Relaxed structures: I4/mmm In(110) on P63/mmc TiSe(10-10)

4 cells of In(110) on 2 of TiSe(10-10), with [1-1-1] along [0001]; the film is strained by +2.9% and +1.5% in the plane and −3.6% along its normal. The learned potential PET-MAD placed the film on the substrate, for up to three pairs of terminations. DFT then relaxed up to 6 Å on each side of the interface, with the rest of the substrate held and the rest of the film rigid, and the same atoms of each slab alone.

The interface (In20Se16Ti16), relaxed in r2SCAN+rVV10:
52
Lattice="0 6.7532 0 -6.8294 0 0 0 0 35.84" pbc="T T F"
Se -3.416 1.687 6.981
Se -0.001 1.687 6.981
Ti -5.125 0.195 8.262
Ti -1.71 0.195 8.262
Ti -5.123 3.178 8.261
Ti -1.709 3.178 8.261
Se -3.416 5.065 8.846
Se -0.001 5.065 8.846
Se -5.126 1.69 10.172
Se -1.712 1.69 10.172
Ti -3.418 3.418 10.968
Ti -0.003 3.418 10.968
Ti -3.418 6.711 10.965
Ti -0.003 6.711 10.965
Se -5.124 5.067 11.974
Se -1.709 5.067 11.974
Se -3.415 1.728 12.993
Se -0.003 1.736 12.994
Ti -5.132 0.034 13.935
Ti -1.701 0.034 13.94
Ti -5.117 3.373 14.097
Ti -1.715 3.37 14.109
Se -6.828 5.135 14.914
Se -3.418 5.147 14.915
Se -5.122 1.629 15.992
Se -1.707 1.625 16.013
Ti -6.826 3.411 16.729
Ti -3.415 3.414 16.718
Ti -6.815 6.675 16.966
Ti -3.427 6.68 16.983
Se -5.12 4.956 17.939
Se -1.706 4.971 17.887
In -6.754 1.979 19.341
In -3.509 2.028 19.334
In -6.802 5.943 20.226
In -3.389 6.002 20.204
In -1.713 3.722 21.283
In -5.099 1.458 21.987
In -1.663 0.956 22.179
In -5.061 4.593 22.274
In -6.772 2.821 24.353
In -3.357 2.821 24.353
In -6.772 6.197 24.353
In -3.357 6.197 24.353
In -5.064 1.125 26.604
In -1.649 1.125 26.604
In -5.064 4.502 26.604
In -1.649 4.502 26.604
In -6.771 2.818 28.876
In -3.357 2.818 28.876
In -6.771 6.195 28.876
In -3.357 6.195 28.876

The strained slab of I4/mmm In(110) alone (In20), relaxed in r2SCAN+rVV10:
20
Lattice="0 6.7532 0 -6.8294 0 0 0 0 22.4" pbc="T T F"
In -6.779 2.761 6.484
In -3.365 2.761 6.484
In -6.779 6.137 6.484
In -3.365 6.137 6.484
In -5.072 1.073 8.821
In -1.657 1.073 8.821
In -5.072 4.449 8.821
In -1.657 4.449 8.821
In -6.778 2.76 11.2
In -3.363 2.76 11.2
In -6.778 6.137 11.2
In -3.363 6.137 11.2
In -5.07 1.064 13.451
In -1.655 1.064 13.451
In -5.07 4.441 13.451
In -1.655 4.441 13.451
In -6.777 2.757 15.722
In -3.363 2.757 15.722
In -6.777 6.134 15.722
In -3.363 6.134 15.722
